Relaxed surfaces of AlWC2 (P63/mmc)

Miller indices refer to the conventional cell with roughly a = 3.0 Å, c = 10.3 Å. A slab's termination, or an adsorbate's site, needn't be the most stable one. Unless it was free, the lattice is the bulk crystal's, which may come from another functional.

A (10-12) slab (10 Al, 20 C and 10 W atoms), relaxed in r2SCAN:
40
Lattice="2.9743 0 0 0 11.4877 0 0 0 26.6142" pbc="T T F"
C 1.518 6.527 8.167
C 1.498 3.499 8.299
W 2.967 4.948 8.306
C 1.496 0.633 8.733
Al 0.012 2.145 8.73
Al 1.492 8.391 8.738
W 0.008 10.814 9.143
C 1.489 6.053 9.546
C 0.007 8.71 10.002
W 1.493 4.092 10.54
C 0.007 2.557 10.771
Al 0.01 6.846 11.039
Al 1.495 1.133 11.112
C 0.008 11.117 11.156
W 1.495 9.532 11.337
C 0.006 4.952 11.892
C 1.495 7.582 12.296
W 0.006 3.034 12.91
C 1.494 1.469 13.114
Al 1.494 5.719 13.272
Al 0.007 11.463 13.272
C 1.494 9.969 13.431
W 0.006 8.405 13.634
C 1.495 3.857 14.249
C 0.006 6.487 14.652
W 1.495 1.907 15.208
C 0.008 0.321 15.388
Al 1.495 10.306 15.433
Al 0.01 4.593 15.506
C 0.007 8.882 15.774
W 1.493 7.346 16.005
C 0.007 2.728 16.543
C 1.489 5.385 16.999
W 0.008 0.624 17.401
Al 1.492 3.048 17.806
Al 0.012 9.294 17.815
C 1.496 10.806 17.812
W 2.967 6.491 18.239
C 1.498 7.939 18.246
C 1.518 4.911 18.378

A (10-13) slab (10 Al, 20 C and 10 W atoms), relaxed in r2SCAN with the first 14 atoms held:
40
Lattice="2.9743 0 0 1.4871 12.8507 0 0 0 24.4161" pbc="T T F"
C 1.487 2.579 10.385
Al 2.974 4.102 10.457
C 1.487 5.625 10.529
W 2.974 7.186 10.629
C 1.487 11.792 10.872
Al 1.487 9.753 11.486
C 1.487 7.713 12.1
W 2.974 12.32 12.344
C 2.974 1.03 12.443
Al 1.487 2.553 12.515
C 2.974 4.076 12.587
W 1.487 5.637 12.687
C 2.974 10.244 12.93
Al 2.974 8.204 13.544
Al 1.487 12.546 7.743
C 1.487 10.622 7.907
C 2.974 4.132 8.184
C 2.974 7.236 8.301
W 1.487 2.782 8.406
Al 1.487 5.764 8.467
C 1.487 0.576 8.631
W 1.487 8.745 8.584
Al 2.974 11.15 9.585
C 2.974 9.207 10.067
W 2.974 1.004 10.231
C 2.974 6.222 14.218
Al 2.974 1.013 14.441
W 1.487 10.866 14.44
C 2.974 12.412 14.512
C 1.487 2.498 14.589
W 2.974 4.128 14.697
C 1.487 8.773 15.082
Al 1.487 6.317 15.594
C 1.487 4.451 16.31
C 1.486 8.089 16.382
W 2.975 9.64 16.49
W 1.487 2.499 16.587
Al 2.974 12.48 16.597
C 1.486 11.077 16.756
C 2.974 1.16 16.853

A (20-23) slab (18 Al, 36 C and 18 W atoms), relaxed in r2SCAN with the first 27 atoms held:
72
Lattice="2.9743 0 0 1.4871 21.9413 0 0 0 26.9363" pbc="T T F"
C 2.974 3.565 11.271
Al 1.487 2.084 11.631
C 2.974 0.602 11.991
W 2.974 15.608 12.133
C 2.974 6.011 12.192
Al 1.487 18.313 12.234
C 1.487 8.673 12.276
W 2.974 21.018 12.334
C 1.487 14.083 12.476
Al 2.974 12.601 12.836
C 1.487 11.119 13.196
W 2.974 4.184 13.338
Al 1.487 6.889 13.439
C 1.487 16.528 13.397
W 2.974 9.593 13.539
C 2.974 19.19 13.481
C 1.487 2.658 13.682
Al 2.974 1.176 14.042
C 2.974 21.636 14.401
W 1.487 14.701 14.544
C 1.487 5.104 14.602
Al 2.974 17.406 14.644
C 2.974 7.766 14.686
W 1.487 20.11 14.745
C 2.974 13.175 14.887
Al 1.487 11.693 15.247
C 2.974 10.212 15.607
C 1.481 7.107 8.177
W 2.977 5.598 8.554
C 1.486 4.168 8.726
Al 1.488 8.875 8.901
Al 2.973 2.881 9.296
C 1.487 1.4 9.499
C 2.977 17.734 9.461
C 1.488 6.836 9.644
W 1.486 16.2 9.812
Al 2.974 19.642 9.844
C 2.975 9.525 9.896
W 2.974 0.106 10.015
C 2.975 14.782 9.975
Al 1.489 13.432 10.532
C 2.975 12.024 10.798
W 1.487 5.039 10.882
C 2.974 17.432 10.906
W 1.487 10.579 11.118
C 1.487 20.072 11.086
Al 2.974 7.803 11.15
W 1.485 3.268 15.752
Al 2.978 5.972 15.772
C 2.975 15.609 15.926
C 1.487 18.3 15.895
W 1.483 8.732 15.984
C 2.973 1.718 16.11
Al 1.486 0.237 16.332
W 2.976 13.641 16.794
C 1.487 20.785 16.827
C 2.97 4.21 17.001
Al 1.488 16.617 17.005
W 2.974 19.272 17.135
C 1.472 6.898 17.169
C 1.492 12.42 17.411
Al 2.991 10.856 17.607
W 2.972 2.19 18.087
Al 1.478 4.649 18.226
C 1.503 9.569 18.16
W 2.94 8.102 18.291
C 2.974 17.386 18.36
C 1.485 0.933 18.638
C 1.55 6.561 18.598
Al 1.487 21.34 18.797
W 1.487 18.456 19.338
C 2.974 19.949 19.34
